Relaxed structures from a DFT study of Th at the coincidence interface of Ir(111) with Al-terminated α-Al2O3(0001)

They can include metastable forms and reference structures, such as a clean host or a free molecule. Learned potentials proposed many of the starting structures, and made any amorphous part.

A periodic cell (Al32Ir71O48Th), relaxed in r2SCAN with the first 28 atoms held:
152
Lattice="8.1561 4.7089 0 -8.1561 4.7089 0 0 0 22.6307" pbc="T T T"
O 1.307 0.859 19.34
O 2.683 3.057 19.34
O -2.771 3.213 19.34
O 0.092 3.15 19.34
O 5.385 3.213 19.34
O -1.395 5.411 19.34
O 6.761 5.411 19.34
O -3.987 5.504 19.34
O 4.17 5.504 19.34
O 1.307 5.568 19.34
O 2.683 7.766 19.34
O 0.092 7.859 19.34
Al -1.358 2.355 19.855
Al -5.436 4.71 19.855
Al 2.72 4.71 19.855
Al -1.358 7.064 19.855
Ir 1.306 0.819 21.893
Ir 2.718 3.076 21.893
Ir -2.772 3.174 21.893
Ir 0.058 3.17 21.893
Ir 5.384 3.174 21.893
Ir -1.36 5.43 21.893
Ir 6.796 5.43 21.893
Ir -4.02 5.525 21.893
Ir 1.306 5.528 21.893
Ir 4.136 5.525 21.893
Ir 2.718 7.785 21.893
Ir 0.058 7.879 21.893
Ir -1.397 2.343 1.415
Ir 4.035 2.341 1.449
Ir -5.478 4.701 1.413
Ir -0.04 4.695 1.449
Ir 2.68 4.701 1.419
Ir -1.399 7.052 1.415
Ir 4.037 7.053 1.449
Ir 1.322 2.341 1.454
Ir -2.756 4.697 1.459
Ir 5.397 4.699 1.455
Ir 8.112 4.695 1.457
Ir 1.32 7.054 1.454
Ir -0.058 1.554 3.617
Ir 2.661 1.554 3.627
Ir -4.142 3.91 3.614
Ir -1.413 3.907 3.62
Ir 1.301 3.907 3.615
Ir 4.016 3.905 3.614
Ir 6.735 3.905 3.622
Ir -2.782 6.266 3.614
Ir -0.058 6.26 3.61
Ir 2.662 6.267 3.622
Ir 5.377 6.268 3.612
Ir 1.3 8.62 3.618
Ir 1.285 0.764 5.839
Ir -2.811 3.123 5.83
Ir -0.085 3.133 5.811
Ir 2.652 3.114 5.845
Ir 5.37 3.123 5.814
Ir -4.155 5.482 5.846
Ir -1.438 5.484 5.833
Ir 1.28 5.462 5.832
Ir 4.012 5.471 5.832
Ir 6.728 5.481 5.833
Ir -0.064 7.829 5.833
Ir 2.65 7.814 5.818
Ir 1.275 2.321 8.029
Ir -1.463 2.359 7.965
Ir -5.531 4.703 8.036
Ir -2.825 4.696 8.012
Ir -0.114 4.687 8.028
Ir 2.639 4.67 8.002
Ir 5.349 4.675 7.991
Ir 8.069 4.681 8.023
Ir -1.457 7.048 7.997
Ir 1.282 7.02 7.979
Ir 3.972 2.323 8.092
Ir 3.978 7.031 8.052
Ir -0.275 1.513 10.126
Ir 1.226 3.992 10.128
Ir -4.14 3.871 10.172
Ir -1.489 3.884 10.214
Ir 3.957 3.932 10.211
Ir 6.633 3.87 10.209
Ir -2.818 6.223 10.215
Ir 5.29 6.229 10.24
Ir -0.156 6.256 10.241
Ir 2.584 6.254 10.216
Ir 1.17 8.503 10.155
Th 2.354 1.496 10.855
Al -4.011 2.366 12.378
Al 0.081 4.713 12.363
Al -0.033 9.368 12.363
Al -3.7 7.239 12.48
O -2.59 1.518 12.913
O 0.193 1.605 12.902
O 1.47 3.831 12.937
O -1.361 3.904 12.882
O 6.705 3.882 12.935
O -6.683 3.953 12.9
O -3.988 4.014 12.918
O 2.682 6.306 12.896
O 0.123 6.366 12.912
O 4.175 4.115 12.971
O -2.515 6.154 12.974
O -5.244 6.384 13.011
Al -1.254 2.351 13.763
Al 2.754 4.75 13.81
Al -1.25 7.047 13.847
Al -5.34 4.724 13.856
Al 1.43 7.096 14.04
Al 1.436 2.393 14.144
Al -2.637 4.689 14.073
Al 5.488 4.753 14.109
O -1.295 0.906 15.036
O -2.557 3.09 15.043
O -0.037 3.084 15.05
O 1.508 5.468 15.047
O -0.022 7.804 15.044
O -5.401 3.265 15.052
O 2.765 3.279 15.084
O -4.095 5.421 15.089
O -6.62 5.473 15.059
O 4.032 5.463 15.072
O -1.301 5.605 15.077
O -2.572 7.805 15.062
Al -4.031 2.375 15.886
Al -8.098 4.72 15.883
Al 0.058 4.72 15.89
Al -4.028 7.07 15.898
Al -1.328 2.365 16.36
Al -5.395 4.719 16.393
Al 2.76 4.726 16.377
Al -1.329 7.066 16.387
O 0.034 1.466 17.211
O -2.786 1.626 17.217
O 2.835 1.638 17.226
O -4.043 3.815 17.223
O 4.113 3.822 17.226
O -6.866 3.984 17.218
O -1.242 3.988 17.219
O 1.288 3.984 17.218
O 6.915 3.992 17.213
O 0.035 6.178 17.224
O -2.789 6.335 17.231
O 2.831 6.351 17.223
Al 1.372 2.36 18.183
Al -2.702 4.71 18.185
Al 5.452 4.713 18.181
Al 1.374 7.067 18.184
Al 0.007 0.003 18.448
Al -4.07 2.354 18.45
Al 0.007 4.711 18.449
Al -4.07 7.067 18.455

A periodic cell (Al32Ir71O48Th), relaxed in r2SCAN with the first 28 atoms held:
152
Lattice="8.1561 4.7089 0 -8.1561 4.7089 0 0 0 22.6307" pbc="T T T"
O 1.307 0.859 19.34
O 2.683 3.057 19.34
O -2.771 3.213 19.34
O 0.092 3.15 19.34
O 5.385 3.213 19.34
O -1.395 5.411 19.34
O 6.761 5.411 19.34
O -3.987 5.504 19.34
O 4.17 5.504 19.34
O 1.307 5.568 19.34
O 2.683 7.766 19.34
O 0.092 7.859 19.34
Al -1.358 2.355 19.855
Al -5.436 4.71 19.855
Al 2.72 4.71 19.855
Al -1.358 7.064 19.855
Ir 1.306 0.819 21.893
Ir 2.718 3.076 21.893
Ir -2.772 3.174 21.893
Ir 0.058 3.17 21.893
Ir 5.384 3.174 21.893
Ir -1.36 5.43 21.893
Ir 6.796 5.43 21.893
Ir -4.02 5.525 21.893
Ir 1.306 5.528 21.893
Ir 4.136 5.525 21.893
Ir 2.718 7.785 21.893
Ir 0.058 7.879 21.893
Ir -1.357 2.354 1.426
Ir -5.437 4.711 1.426
Ir 2.718 4.708 1.426
Ir -1.359 7.064 1.431
Ir -0.001 0.002 1.464
Ir -4.077 2.355 1.469
Ir 1.36 2.355 1.476
Ir -2.724 4.713 1.472
Ir 0.005 4.71 1.463
Ir 5.444 4.714 1.472
Ir -4.078 7.06 1.464
Ir 1.36 7.057 1.472
Ir 0 1.571 3.649
Ir -1.376 3.935 3.617
Ir 1.361 3.926 3.648
Ir 4.098 3.937 3.618
Ir -5.434 6.278 3.649
Ir 1.361 8.612 3.617
Ir -2.713 1.575 3.65
Ir -4.082 3.927 3.651
Ir -2.721 6.285 3.651
Ir -0.001 6.274 3.652
Ir 2.723 6.273 3.65
Ir -1.351 8.634 3.651
Ir -0.037 3.162 5.834
Ir 2.758 3.163 5.835
Ir -6.792 5.45 5.834
Ir -1.347 0.792 5.9
Ir -2.729 3.144 5.886
Ir -4.086 5.501 5.9
Ir -1.36 5.502 5.889
Ir 1.361 5.484 5.9
Ir 4.089 5.504 5.885
Ir -2.708 7.849 5.889
Ir -0.003 7.842 5.89
Ir 2.724 7.837 5.885
Ir -4.075 2.355 8.132
Ir -1.425 2.357 8.092
Ir -5.402 4.65 8.091
Ir -2.718 4.712 8.075
Ir 5.441 4.712 8.074
Ir -0.032 4.77 8.144
Ir 2.757 4.768 8.09
Ir -4.007 7.066 8.141
Ir -1.358 7.066 8.084
Ir 1.363 7.063 8.075
Ir -0.031 9.36 8.141
Th 1.362 2.356 8.191
Ir -6.757 3.912 10.309
Ir -4.058 3.948 10.306
Ir -1.389 3.899 10.309
Ir 6.745 3.894 10.309
Ir 4.072 3.965 10.309
Ir -2.663 6.249 10.31
Ir 0.001 6.341 10.31
Ir 2.69 6.284 10.304
Ir 5.452 6.25 10.309
Ir -0.069 1.584 10.437
Ir 1.408 3.979 10.438
Ir -5.411 6.212 10.436
Al -4.078 2.355 12.365
Al 4.101 2.369 12.386
Al -0.021 4.722 12.387
Al 0.002 9.393 12.386
O 0.041 1.646 12.873
O 2.635 1.567 12.873
O -1.458 3.91 12.877
O 1.406 3.853 12.873
O 6.697 3.911 12.874
O -4.037 4.008 12.874
O 4.117 4.019 12.879
O -2.654 6.199 12.874
O 5.491 6.204 12.873
O 2.628 6.272 12.877
O 0.04 6.375 12.874
O 1.424 8.554 12.877
Al -1.361 2.352 13.773
Al -5.432 4.709 13.773
Al 2.718 4.714 13.774
Al -1.358 7.064 13.778
Al 1.361 2.355 14.042
Al -2.719 4.706 14.04
Al 5.436 4.713 14.04
Al 1.365 7.065 14.04
O -1.363 0.893 15.014
O -2.62 3.089 15.019
O -0.09 3.08 15.013
O 2.713 3.249 15.014
O -5.441 3.251 15.02
O -6.698 5.446 15.014
O -4.168 5.437 15.015
O 1.456 5.444 15.015
O 3.986 5.435 15.02
O -1.363 5.602 15.017
O -2.622 7.799 15.017
O -0.089 7.791 15.017
Al 0.002 0.001 15.868
Al -4.077 2.355 15.868
Al 4.079 2.356 15.868
Al 0.001 4.709 15.868
Al -1.359 2.355 16.351
Al -5.436 4.709 16.351
Al 2.72 4.71 16.352
Al -1.358 7.064 16.353
O 0.008 1.462 17.198
O 2.811 1.631 17.198
O -4.07 3.816 17.2
O 4.085 3.815 17.199
O -1.266 3.985 17.199
O 1.263 3.973 17.198
O 6.889 3.985 17.199
O 0.008 6.17 17.199
O -2.815 6.328 17.199
O 2.81 6.34 17.2
O 5.341 6.327 17.2
O 1.263 8.683 17.199
Al 1.361 2.355 18.178
Al -2.718 4.71 18.179
Al 5.439 4.71 18.179
Al 1.361 7.064 18.179
Al 0.001 0.001 18.443
Al -4.077 2.355 18.443
Al 4.079 2.355 18.443
Al 0.002 4.71 18.443

A slab (Al32Ir71O48Th), relaxed in r2SCAN with the first 28 atoms held:
152
Lattice="8.1561 4.7089 0 -8.1561 4.7089 0 0 0 33.25" pbc="T T F"
O 1.308 0.858 13.185
O 0.092 3.149 13.185
O 2.684 3.057 13.185
O -2.77 3.213 13.185
O 5.386 3.213 13.185
O -1.394 5.411 13.185
O 6.762 5.411 13.185
O -3.986 5.504 13.185
O 4.17 5.504 13.185
O 1.308 5.567 13.185
O 2.684 7.766 13.185
O 0.092 7.858 13.185
Al -1.357 2.355 13.699
Al -5.436 4.709 13.699
Al 2.721 4.709 13.699
Al -1.357 7.064 13.699
Ir 1.307 0.819 15.738
Ir 2.719 3.075 15.738
Ir -2.771 3.173 15.738
Ir 0.058 3.17 15.738
Ir 5.385 3.173 15.738
Ir -1.359 5.43 15.738
Ir 6.797 5.43 15.738
Ir -4.02 5.525 15.738
Ir 1.307 5.528 15.738
Ir 4.136 5.525 15.738
Ir 2.719 7.784 15.738
Ir 0.058 7.879 15.738
Al 0.002 0 6.497
Al -4.076 2.355 6.496
Al 4.08 2.355 6.497
Al 0.002 4.709 6.497
O 2.613 1.553 6.672
O 0.041 1.671 6.672
O 1.429 3.84 6.672
O -1.465 3.908 6.672
O 6.691 3.908 6.672
O -4.037 4.026 6.672
O 4.119 4.026 6.672
O -2.649 6.194 6.672
O 5.507 6.194 6.672
O 2.613 6.262 6.672
O 0.041 6.38 6.672
O 1.429 8.549 6.672
Al -1.357 2.355 7.565
Al -5.435 4.709 7.565
Al 2.721 4.709 7.565
Al -1.357 7.064 7.565
Al 1.361 2.355 7.828
Al -2.717 4.709 7.828
Al 5.439 4.709 7.828
Al 1.361 7.064 7.828
O -1.354 0.888 8.833
O -2.629 3.085 8.833
O -0.089 3.091 8.833
O -5.432 3.243 8.833
O 2.724 3.243 8.833
O -6.707 5.439 8.833
O -4.167 5.445 8.833
O 1.449 5.44 8.833
O 3.989 5.445 8.833
O -1.354 5.597 8.833
O -2.629 7.794 8.833
O -0.089 7.8 8.833
Al 0.002 0 9.714
Al -4.076 2.355 9.714
Al 4.08 2.355 9.714
Al 0.002 4.709 9.714
Al -1.357 2.355 10.163
Al -5.435 4.709 10.163
Al 2.721 4.709 10.163
Al -1.357 7.064 10.163
O 0.006 1.463 11.033
O 2.812 1.628 11.033
O -4.072 3.817 11.033
O 4.085 3.817 11.034
O -1.267 3.982 11.033
O 1.266 3.974 11.033
O 6.889 3.982 11.033
O 0.007 6.171 11.034
O -2.812 6.329 11.033
O 2.812 6.337 11.034
O 5.344 6.329 11.034
O 1.266 8.683 11.033
Al 1.361 2.355 12.015
Al -2.717 4.71 12.015
Al 5.439 4.709 12.015
Al 1.361 7.064 12.015
Al 0.002 0 12.284
Al -4.076 2.355 12.284
Al 4.08 2.355 12.284
Al 0.002 4.709 12.284
Ir -4.078 2.357 17.947
Ir -1.357 2.354 17.915
Ir 4.077 2.353 17.946
Ir -5.437 4.712 17.913
Ir 0.002 4.707 17.947
Ir 2.719 4.711 17.918
Ir -1.36 7.063 17.915
Ir 1.363 2.353 17.954
Ir -2.715 4.708 17.959
Ir 5.438 4.708 17.955
Ir 8.155 4.707 17.951
Ir 1.362 7.066 17.955
Ir -2.717 1.571 20.128
Ir 0.003 1.57 20.136
Ir -6.795 3.927 20.136
Ir -4.077 3.927 20.136
Ir -1.351 3.921 20.141
Ir 1.363 3.925 20.135
Ir 4.077 3.925 20.136
Ir -5.434 6.279 20.145
Ir -2.718 6.279 20.135
Ir 0.001 6.279 20.128
Ir 2.721 6.285 20.141
Ir -1.362 8.631 20.141
Ir -1.35 0.794 22.368
Ir 1.366 0.789 22.384
Ir -5.434 3.136 22.361
Ir -2.725 3.142 22.367
Ir -0.001 3.143 22.361
Ir 2.722 3.135 22.385
Ir 5.444 3.143 22.36
Ir -4.079 5.498 22.385
Ir -1.362 5.503 22.367
Ir 1.359 5.487 22.368
Ir 4.085 5.487 22.368
Ir 0.013 7.851 22.368
Ir 0.024 0.014 24.587
Ir 1.379 2.347 24.635
Ir 4.067 2.348 24.632
Ir -1.358 2.37 24.557
Ir -5.434 4.728 24.627
Ir -2.736 4.723 24.589
Ir -0.01 4.706 24.56
Ir 2.722 4.686 24.583
Ir 5.452 4.705 24.561
Ir -1.355 7.078 24.556
Ir 1.373 7.056 24.562
Ir 4.071 7.056 24.56
Ir -0.052 1.54 26.75
Ir -4.021 3.895 26.749
Ir -1.342 3.918 26.743
Ir 6.786 3.918 26.744
Ir 1.364 3.99 26.749
Ir -2.661 6.251 26.75
Ir 2.722 6.297 26.743
Ir 1.309 8.605 26.75
Ir -2.715 1.572 26.767
Ir 4.081 3.988 26.75
Ir 0.003 6.282 26.768
Th 2.723 1.574 27.666
